Relaxed point defects in MoCoB (Pnma)

Each is one defect in a periodic cell, named by the atoms that it adds and removes. Nearby atoms may have rearranged, and its site needn't be the most stable one. Unless it was free, the lattice is the bulk crystal's, which may come from another functional.

One interstitial H atom (B16Co16HMo16), relaxed in r2SCAN with the lattice free:
49
Lattice="0 -12.9006 0 5.7168 19.351 0.0056 0.0065 19.351 6.5799" pbc="T T T"
Co 0.807 -8.871 0.374
Co 0.808 -5.643 0.375
Co 0.802 -2.42 0.358
Co 0.808 0.803 0.375
B 4.414 7.255 0.816
B 4.412 10.48 0.816
B 4.414 13.705 0.816
B 4.42 16.931 0.83
Mo 2.694 2.417 1.145
Mo 2.694 5.642 1.145
Mo 2.695 8.857 1.13
Mo 2.695 12.103 1.13
Mo 5.545 15.31 2.144
Mo 5.545 18.551 2.144
Mo 5.552 21.768 2.146
Mo 5.552 24.994 2.146
B 1.513 10.48 2.353
B 1.551 0.813 2.458
B 1.553 4.03 2.465
B 1.551 7.247 2.458
Co 3.673 10.48 2.902
Co 3.669 13.701 2.909
Co 3.666 16.931 2.907
Co 3.669 20.16 2.909
Co 2.032 5.643 3.667
Co 2.026 8.843 3.664
Co 2.026 12.117 3.664
Co 2.032 15.318 3.667
H 2.058 10.48 3.834
B 4.142 15.316 4.107
B 4.142 18.545 4.107
B 4.158 21.765 4.113
B 4.158 24.997 4.113
Mo 0.147 0.807 4.428
Mo 0.15 4.03 4.424
Mo 0.147 7.253 4.428
Mo 0.124 10.48 4.43
Mo 3.008 13.704 5.434
Mo 3.009 16.931 5.432
Mo 3.008 20.157 5.434
Mo 3.035 23.381 5.482
B 1.282 8.86 5.772
B 1.282 12.1 5.772
B 1.29 15.319 5.754
B 1.29 18.542 5.754
Co 4.897 24.997 6.2
Co 4.893 28.219 6.199
Co 4.893 31.444 6.199
Co 4.897 34.666 6.2
